Relaxed structures: Fm-3m CaF2(111) on P212121 KAs(010)

6 cells of CaF2(111) on 1 of KAs(010), with [1-21] along [100]; the film is strained by +0.3% and −3.7% in the plane and +1.9% along its normal. The learned potential PET-MAD placed the film on the substrate, for up to three pairs of terminations. DFT then relaxed up to 6 Å on each side of the interface, with the rest of the substrate held and the rest of the film rigid, and the same atoms of each slab alone.

The interface (28 As, 36 Ca, 72 F and 28 K atoms), relaxed in r2SCAN+rVV10:
164
Lattice="6.4013 0 0 0 11.5512 0 0 0 57.6" pbc="T T F"
K 2.817 6.358 6.838
As 5.964 6.068 7.906
K 4.529 3.194 8.629
As 1.2 4.399 8.81
As 4.38 7.05 9.61
K 1.091 8.1 9.913
K 3.877 10.559 10.102
As 2.77 5.354 10.457
As 0.612 11.141 11.154
K 5.857 4.801 11.594
K 2.106 2.407 11.699
As 5.311 1.273 11.943
As 2.104 10.235 12.912
K 5.315 9.074 13.086
K 2.58 6.736 13.382
As 3.795 0.377 13.681
As 5.807 6.153 14.52
K 0.62 0.961 14.82
K 4.287 3.298 15.116
As 1.091 4.461 15.275
As 4.292 7.09 16.243
K 1.087 8.253 16.403
K 3.821 10.59 16.698
As 2.607 5.398 16.998
As 0.594 11.174 17.837
K 5.781 4.815 18.137
K 2.114 2.477 18.433
As 5.31 1.314 18.592
As 2.109 10.237 19.56
K 5.315 9.074 19.719
K 2.58 6.736 20.015
As 3.795 0.377 20.315
As 5.807 6.153 21.154
K 0.62 0.961 21.453
K 4.287 3.298 21.749
As 1.091 4.461 21.909
As 4.292 7.09 22.877
K 1.087 8.253 23.036
K 3.821 10.59 23.332
As 2.607 5.398 23.632
As 0.594 11.174 24.47
K 5.781 4.815 24.77
K 2.063 2.44 24.993
As 5.272 1.282 25.242
As 2.094 10.206 26.162
K 5.325 9.072 26.441
K 2.466 6.82 26.8
As 3.769 0.314 26.97
K 4.082 3.369 27.849
As 5.665 6.154 27.972
K 0.625 0.851 28.059
As 0.913 4.299 28.328
As 4.055 6.608 29.839
As 2.451 4.715 30.265
K 0.91 7.628 30.338
K 5.658 4.105 31.01
F 0.633 6.774 32.948
F 0.551 2.742 32.981
F 0.658 10.477 33.02
F 3.882 0.868 33.104
F 4.018 4.643 33.147
F 3.837 8.636 33.117
Ca 1.78 4.73 33.659
Ca 4.914 6.677 33.813
Ca 1.723 0.87 33.883
Ca 4.924 10.495 33.915
Ca 4.919 2.749 34.028
Ca 1.732 8.589 33.958
F 2.752 6.615 34.638
F 6.003 0.84 34.748
F 2.718 2.803 34.674
F 6.096 4.738 34.662
F 5.982 8.579 34.723
F 2.756 10.523 34.735
F 4.952 6.635 36.207
F 1.768 0.878 36.264
F 4.953 2.797 36.277
F 1.793 4.718 36.265
F 1.773 8.557 36.264
F 4.957 10.489 36.265
Ca 6.044 4.735 37.034
Ca 2.822 6.616 37.047
Ca 6.025 0.856 37.094
Ca 2.797 2.811 37.07
Ca 6.009 8.552 37.068
Ca 2.818 10.496 37.082
F 3.872 0.869 37.883
F 0.66 2.792 37.881
F 3.896 4.719 37.881
F 0.667 6.644 37.873
F 3.872 8.556 37.879
F 0.669 10.483 37.88
F 6.056 0.861 39.434
F 2.856 2.786 39.434
F 6.056 4.711 39.434
F 2.856 6.636 39.434
F 6.056 8.562 39.434
F 2.856 10.487 39.434
Ca 3.904 0.861 40.249
Ca 0.704 2.786 40.249
Ca 3.904 4.711 40.249
Ca 0.704 6.636 40.249
Ca 3.904 8.562 40.249
Ca 0.704 10.487 40.249
F 1.753 0.859 41.063
F 4.954 2.784 41.063
F 1.753 4.71 41.063
F 4.954 6.635 41.063
F 1.753 8.56 41.063
F 4.954 10.485 41.063
F 3.922 0.861 42.627
F 0.722 2.786 42.627
F 3.922 4.711 42.627
F 0.722 6.636 42.627
F 3.922 8.562 42.627
F 0.722 10.487 42.627
Ca 1.771 0.861 43.441
Ca 4.971 2.786 43.441
Ca 1.771 4.711 43.441
Ca 4.971 6.636 43.441
Ca 1.771 8.562 43.441
Ca 4.971 10.487 43.441
F 6.021 0.859 44.255
F 2.82 2.784 44.255
F 6.021 4.71 44.255
F 2.82 6.635 44.255
F 6.021 8.56 44.255
F 2.82 10.485 44.255
F 1.812 0.858 45.817
F 5.013 2.784 45.817
F 1.812 4.709 45.817
F 5.013 6.634 45.817
F 1.812 8.559 45.817
F 5.013 10.484 45.817
Ca 6.068 0.859 46.639
Ca 2.867 2.784 46.639
Ca 6.068 4.71 46.639
Ca 2.867 6.635 46.639
Ca 6.068 8.56 46.639
Ca 2.867 10.485 46.639
F 3.918 0.857 47.451
F 0.717 2.783 47.451
F 3.918 4.708 47.451
F 0.717 6.633 47.451
F 3.918 8.558 47.451
F 0.717 10.483 47.451
F 6.099 0.857 48.992
F 2.899 2.782 48.992
F 6.099 4.707 48.992
F 2.899 6.632 48.992
F 6.099 8.557 48.992
F 2.899 10.483 48.992
Ca 3.953 0.855 49.813
Ca 0.752 2.78 49.813
Ca 3.953 4.705 49.813
Ca 0.752 6.63 49.813
Ca 3.953 8.556 49.813
Ca 0.752 10.481 49.813
F 1.816 0.856 50.658
F 5.017 2.782 50.658
F 1.816 4.707 50.658
F 5.017 6.632 50.658
F 1.816 8.557 50.658
F 5.017 10.482 50.658

The strained slab of Fm-3m CaF2(111) alone (36 Ca and 72 F atoms), relaxed in r2SCAN+rVV10:
108
Lattice="6.4013 0 0 0 11.5512 0 0 0 30.72" pbc="T T F"
F 3.821 0.828 6.572
F 0.62 2.753 6.572
F 3.821 4.678 6.572
F 0.62 6.604 6.573
F 3.821 8.529 6.572
F 0.62 10.454 6.572
Ca 1.685 0.828 7.404
Ca 4.885 2.753 7.404
Ca 1.684 4.678 7.404
Ca 4.885 6.604 7.404
Ca 1.684 8.529 7.404
Ca 4.885 10.454 7.404
F 5.937 0.828 8.221
F 2.737 2.753 8.221
F 5.937 4.679 8.221
F 2.736 6.604 8.221
F 5.937 8.529 8.222
F 2.737 10.454 8.221
F 1.721 0.828 9.761
F 4.922 2.753 9.761
F 1.721 4.679 9.761
F 4.922 6.604 9.761
F 1.721 8.529 9.761
F 4.922 10.454 9.762
Ca 5.976 0.829 10.578
Ca 2.775 2.754 10.577
Ca 5.976 4.679 10.577
Ca 2.775 6.604 10.578
Ca 5.976 8.53 10.578
Ca 2.775 10.454 10.578
F 3.829 0.829 11.391
F 0.628 2.754 11.391
F 3.829 4.679 11.391
F 0.628 6.604 11.391
F 3.829 8.53 11.391
F 0.628 10.455 11.391
F 6.016 0.828 12.949
F 2.815 2.754 12.949
F 6.016 4.679 12.949
F 2.815 6.604 12.949
F 6.016 8.529 12.949
F 2.815 10.454 12.949
Ca 3.864 0.828 13.764
Ca 0.663 2.754 13.764
Ca 3.864 4.679 13.764
Ca 0.663 6.604 13.764
Ca 3.864 8.529 13.764
Ca 0.663 10.454 13.764
F 1.713 0.827 14.578
F 4.914 2.752 14.578
F 1.713 4.677 14.578
F 4.914 6.602 14.578
F 1.713 8.528 14.578
F 4.914 10.453 14.578
F 3.882 0.828 16.141
F 0.681 2.754 16.141
F 3.882 4.679 16.141
F 0.681 6.604 16.141
F 3.882 8.529 16.141
F 0.681 10.454 16.141
Ca 1.73 0.828 16.956
Ca 4.931 2.754 16.956
Ca 1.73 4.679 16.956
Ca 4.931 6.604 16.956
Ca 1.73 8.529 16.956
Ca 4.931 10.454 16.956
F 5.981 0.827 17.77
F 2.78 2.752 17.77
F 5.981 4.677 17.77
F 2.78 6.602 17.77
F 5.981 8.528 17.77
F 2.78 10.453 17.77
F 1.772 0.826 19.332
F 4.972 2.751 19.332
F 1.772 4.677 19.332
F 4.972 6.602 19.332
F 1.772 8.527 19.332
F 4.972 10.452 19.332
Ca 6.027 0.827 20.154
Ca 2.827 2.752 20.154
Ca 6.027 4.677 20.154
Ca 2.827 6.603 20.154
Ca 6.027 8.528 20.154
Ca 2.827 10.453 20.154
F 3.878 0.825 20.966
F 0.677 2.75 20.966
F 3.878 4.676 20.966
F 0.677 6.601 20.966
F 3.878 8.526 20.966
F 0.677 10.451 20.966
F 6.059 0.825 22.507
F 2.858 2.75 22.507
F 6.059 4.675 22.507
F 2.858 6.6 22.507
F 6.059 8.525 22.507
F 2.858 10.45 22.507
Ca 3.912 0.823 23.328
Ca 0.712 2.748 23.328
Ca 3.912 4.673 23.328
Ca 0.712 6.598 23.328
Ca 3.912 8.523 23.328
Ca 0.712 10.449 23.328
F 1.776 0.824 24.173
F 4.976 2.749 24.173
F 1.776 4.675 24.173
F 4.976 6.6 24.173
F 1.776 8.525 24.173
F 4.976 10.45 24.173
